Relaxed structures from a DFT study of S substituting for Al at the Σ7 (321)[-111] symmetric tilt grain boundary in CsCl-type RuAl

They can include metastable forms and reference structures, such as a clean host or a free molecule. Learned potentials proposed many of the starting structures, and made any amorphous part.

A slab (Al89Ru90S, net moment 7.6 μB), relaxed in r2SCAN with the first 24 atoms held:
180
Lattice="8.6113 -6.4441 0 6.889 6.4441 0 0 0 36.19" pbc="T T F"
Al 6.046 -1.102 15.931
Al 11.212 -1.102 15.931
Al 7.768 5.342 15.931
Ru 3.434 -1.059 16.024
Ru 8.601 -1.059 16.024
Ru 13.768 -1.059 16.024
Ru 1.659 0.991 17.229
Ru 6.826 0.991 17.229
Ru 11.992 0.991 17.229
Al 7.652 -5.491 17.29
Al 4.207 0.953 17.29
Al 9.374 0.953 17.29
Ru 6.867 -3.093 17.421
Ru 12.033 -3.093 17.421
Ru 8.589 3.351 17.421
Al 4.282 -3.061 17.555
Al 9.449 -3.061 17.555
Al 6.005 3.383 17.555
Ru 3.332 -0.911 18.633
Ru 8.499 -0.911 18.633
Ru 13.665 -0.911 18.633
Al 5.945 -0.894 18.704
Al 11.111 -0.894 18.704
Al 7.667 5.55 18.704
Al 7.632 -5.664 6.506
Al 4.187 0.781 6.506
Al 9.354 0.78 6.506
Ru 1.625 0.767 6.577
Ru 6.792 0.767 6.577
Ru 11.958 0.767 6.577
Ru 5.245 -1.436 7.225
Ru 10.411 -1.436 7.225
Ru 6.967 5.008 7.225
Al 2.675 -1.514 7.281
Al 7.842 -1.514 7.281
Al 13.009 -1.514 7.281
Ru 8.778 -3.81 7.876
Ru 5.334 2.634 7.876
Ru 10.501 2.634 7.876
Al 6.173 -3.742 7.994
Al 11.34 -3.742 7.994
Al 7.895 2.702 7.994
Ru 3.468 0.365 8.843
Ru 8.635 0.365 8.843
Ru 13.802 0.365 8.843
Al 0.883 0.329 8.905
Al 6.05 0.329 8.905
Al 11.216 0.329 8.905
Ru 6.952 -1.952 9.628
Ru 12.118 -1.952 9.628
Al 4.36 -1.943 9.615
Al 9.526 -1.943 9.615
Al 6.082 4.501 9.615
Ru 8.674 4.492 9.628
Al 7.852 -4.229 10.344
Al 4.407 2.215 10.344
Al 9.574 2.215 10.344
Ru 10.421 -4.228 10.375
Ru 6.976 2.216 10.375
Ru 12.143 2.216 10.375
Al 2.618 -0.107 11.22
Ru 5.199 -0.102 11.215
Al 7.785 -0.106 11.22
Ru 10.366 -0.101 11.215
Al 12.952 -0.107 11.22
Ru 6.921 6.343 11.215
Ru 3.467 -2.402 12.016
Al 6.038 -2.399 12.049
Ru 8.633 -2.402 12.016
Al 11.204 -2.399 12.049
Ru 5.189 4.042 12.016
Al 7.76 4.045 12.049
Al 9.552 -4.683 12.733
Al 6.108 1.761 12.733
Al 11.275 1.761 12.733
Ru 6.961 -4.68 12.75
Ru 3.517 1.765 12.751
Ru 8.684 1.764 12.75
Ru 1.738 -0.559 13.602
Al 4.332 -0.572 13.589
Ru 6.905 -0.559 13.602
Al 9.499 -0.572 13.589
Ru 12.071 -0.559 13.602
Al 14.666 -0.572 13.588
Al 7.702 -2.863 14.444
Al 4.257 3.581 14.444
Al 9.424 3.581 14.444
Ru 5.109 -2.897 14.514
Ru 10.276 -2.897 14.514
Ru 6.831 3.547 14.514
Al 2.777 1.297 15.032
Al 7.944 1.297 15.032
Al 13.11 1.297 15.032
Ru 8.77 -5.151 15.141
Ru 5.325 1.293 15.141
Ru 10.492 1.294 15.141
Ru 8.638 -4.948 19.432
Ru 5.195 1.497 19.433
Ru 10.361 1.496 19.433
Al 2.627 1.493 19.509
Al 7.793 1.493 19.51
Al 12.96 1.494 19.51
Ru 10.235 -2.688 20.149
Ru 5.068 -2.688 20.15
Al 7.639 -2.704 20.173
Al 4.193 3.737 20.172
Al 9.359 3.737 20.17
Ru 6.789 3.756 20.15
Ru 1.688 -0.379 21.027
Al 4.283 -0.355 21.031
Ru 6.854 -0.377 21.027
Al 9.448 -0.359 21.027
Ru 12.02 -0.379 21.025
Al 14.616 -0.358 21.03
Ru 6.866 -4.506 21.834
Al 9.449 -4.52 21.836
Ru 3.418 1.937 21.833
Al 6.003 1.922 21.844
Ru 8.585 1.936 21.834
Al 11.171 1.922 21.84
Ru 3.395 -2.215 22.574
Al 5.97 -2.217 22.577
Ru 8.564 -2.215 22.579
Al 11.137 -2.22 22.581
Ru 5.12 4.227 22.574
Al 7.691 4.223 22.578
Ru 8.582 -6.358 23.432
Al 2.558 0.084 23.415
Ru 5.135 0.084 23.436
Al 7.719 0.082 23.417
Ru 10.297 0.083 23.431
Al 12.887 0.084 23.401
Ru 10.297 -4.066 24.212
Al 7.734 -4.044 24.221
Al 4.283 2.398 24.212
Ru 6.864 2.381 24.22
Al 9.452 2.401 24.212
Ru 12.029 2.381 24.212
Al 4.252 -1.776 24.978
Ru 6.844 -1.768 24.979
Al 9.42 -1.778 24.987
Ru 12.009 -1.743 24.98
Al 5.972 4.674 24.974
Ru 8.56 4.688 24.98
Ru 3.428 0.537 25.813
Ru 8.609 0.543 25.807
Al 0.854 0.569 25.846
Al 6.022 0.557 25.843
Al 11.184 0.551 25.828
Ru 13.765 0.551 25.787
Al 11.226 -3.612 26.515
Al 6.001 -3.59 26.582
Ru 5.145 2.837 26.608
Al 7.726 2.826 26.61
Ru 10.298 2.83 26.606
Ru 8.61 -3.595 26.722
Al 2.525 -1.303 27.332
Al 7.638 -1.252 27.288
Al 12.875 -1.307 27.338
Ru 6.868 5.132 27.326
Ru 5.102 -1.291 27.355
Ru 10.267 -1.349 27.385
Al 7.684 -5.563 28.171
Al 4.292 1.04 28.209
Al 9.453 0.976 28.23
Ru 12.061 1.024 28.232
Ru 6.915 0.989 28.314
Ru 1.688 1.075 28.326
S 9.611 -3.161 28.811
Al 4.364 -3.153 28.93
Ru 6.939 -3.172 28.941
Al 6.051 3.292 28.929
Ru 11.956 -3.074 28.956
Ru 8.631 3.337 28.98
Ru 8.596 -1.12 29.601
Ru 3.359 -0.898 29.645
Ru 13.686 -0.957 29.686
Al 5.975 -0.92 29.663
Al 11.161 -0.716 29.695
Al 7.644 5.568 29.651
